Relaxed surfaces of Cu2GeTe3 (Imm2)

Miller indices refer to the conventional cell with roughly a = 4.3 Å, b = 12.6 Å, c = 5.9 Å. A slab's termination, or an adsorbate's site, needn't be the most stable one. Unless it was free, the lattice is the bulk crystal's, which may come from another functional.

A (010) slab (4 Cu, 2 Ge and 6 Te atoms), relaxed in r2SCAN:
12
Lattice="4.2913 0 0 0 5.9279 0 0 0 24.9507" pbc="T T F"
Te 0 1.535 7.056
Cu 2.146 2.645 7.717
Ge 0 0.249 9.288
Te 2.146 4.527 9.346
Cu 2.146 3.049 11.444
Te 0 1.672 11.498
Cu 0 0.085 13.507
Te 2.146 4.636 13.453
Te 0 1.563 15.604
Ge 2.146 3.213 15.662
Cu 0 5.609 17.234
Te 2.146 4.499 17.895

A (010) slab with H added as an adsorbate (8 Cu, 4 Ge, 1 H and 12 Te atoms), relaxed in r2SCAN with the first 12 atoms held:
25
Lattice="4.2913 5.9279 0 -4.2913 5.9279 0 0 0 24.9507" pbc="T T F"
Te 0 1.535 5.806
Te 0 7.463 5.806
Cu -2.146 8.573 6.467
Cu 2.146 8.573 6.467
Ge 0 0.249 8.038
Ge 0 6.177 8.038
Te -2.146 4.527 8.096
Te 2.146 4.527 8.096
Te 0 1.672 10.248
Cu -2.146 3.049 10.194
Cu 2.146 3.049 10.194
Te 0 7.6 10.248
Cu -0.028 0.066 12.241
Te -2.146 4.634 12.192
Cu 0.028 5.994 12.241
Te 2.146 4.552 12.26
Te 0.039 1.561 14.34
Te -0.039 7.489 14.34
Ge -2.146 3.133 14.359
Ge 2.146 3.45 14.725
Cu 0.049 5.768 16.203
Cu -0.049 11.696 16.203
Te -2.146 4.525 16.537
Te 2.146 5.822 17.603
H 2.146 4.252 18.163

A (010) slab with H added as an adsorbate (8 Cu, 4 Ge, 1 H and 12 Te atoms), relaxed in r2SCAN with the first 12 atoms held:
25
Lattice="4.2913 5.9279 0 -4.2913 5.9279 0 0 0 24.9507" pbc="T T F"
Te 0 1.535 5.806
Te 0 7.463 5.806
Cu -2.146 8.573 6.467
Cu 2.146 8.573 6.467
Ge 0 0.249 8.038
Ge 0 6.177 8.038
Te -2.146 4.527 8.096
Te 2.146 4.527 8.096
Te 0 1.672 10.248
Cu -2.146 3.049 10.194
Cu 2.146 3.049 10.194
Te 0 7.6 10.248
Te 2.114 4.577 12.24
Te -2.164 4.658 12.162
Cu 4.246 5.988 12.24
Cu -0.013 6.066 12.263
Te 0.165 7.559 14.342
Te 0.088 1.455 14.393
H -0.019 4.503 14.441
Ge -2.003 8.974 14.424
Ge -1.394 3.689 14.493
Cu -0.001 5.58 15.889
Cu 0.002 11.441 16.05
Te 2.127 4.417 16.63
Te -2.151 4.482 16.825

A (010) slab with CH3 added as an adsorbate (1 C, 8 Cu, 4 Ge, 3 H and 12 Te atoms), relaxed in r2SCAN with the first 12 atoms held:
28
Lattice="4.2913 5.9279 0 -4.2913 5.9279 0 0 0 24.9507" pbc="T T F"
Te 0 1.535 5.806
Te 0 7.463 5.806
Cu -2.146 8.573 6.467
Cu 2.146 8.573 6.467
Ge 0 0.249 8.038
Ge 0 6.177 8.038
Te -2.146 4.527 8.096
Te 2.146 4.527 8.096
Te 0 1.672 10.248
Cu -2.146 3.049 10.194
Cu 2.146 3.049 10.194
Te 0 7.6 10.248
Cu -0.024 0.064 12.24
Te -2.146 4.627 12.196
Cu 0.024 5.992 12.24
Te 2.146 4.56 12.257
Te 0.04 1.556 14.338
Te -0.04 7.483 14.338
Ge -2.146 3.113 14.354
Ge 2.146 3.463 14.717
Cu 0.046 5.723 16.16
Cu -0.046 11.651 16.16
Te -2.146 4.494 16.535
Te 2.146 5.664 17.523
H -2.146 8.866 17.601
C 2.146 3.682 18.395
H 1.251 3.584 19.003
H -1.251 9.512 19.003

A (010) slab (8 Cu, 4 Ge and 12 Te atoms), relaxed in r2SCAN with the first 12 atoms held:
24
Lattice="4.2913 5.9279 0 -4.2913 5.9279 0 0 0 24.9507" pbc="T T F"
Te 0 1.535 5.806
Te 0 7.463 5.806
Cu -2.146 8.573 6.467
Cu 2.146 8.573 6.467
Ge 0 0.249 8.038
Ge 0 6.177 8.038
Te -2.146 4.527 8.096
Te 2.146 4.527 8.096
Te 0 1.672 10.248
Cu -2.146 3.049 10.194
Cu 2.146 3.049 10.194
Te 0 7.6 10.248
Te -2.146 4.633 12.206
Te 2.146 4.636 12.207
Cu 0.001 0.083 12.253
Cu -0.001 6.011 12.253
Te 0.003 1.556 14.357
Ge -2.146 3.205 14.414
Ge 2.146 3.207 14.413
Te -0.003 7.484 14.357
Cu 0 5.604 15.987
Cu 0 11.532 15.987
Te 2.146 4.489 16.649
Te -2.146 4.487 16.651
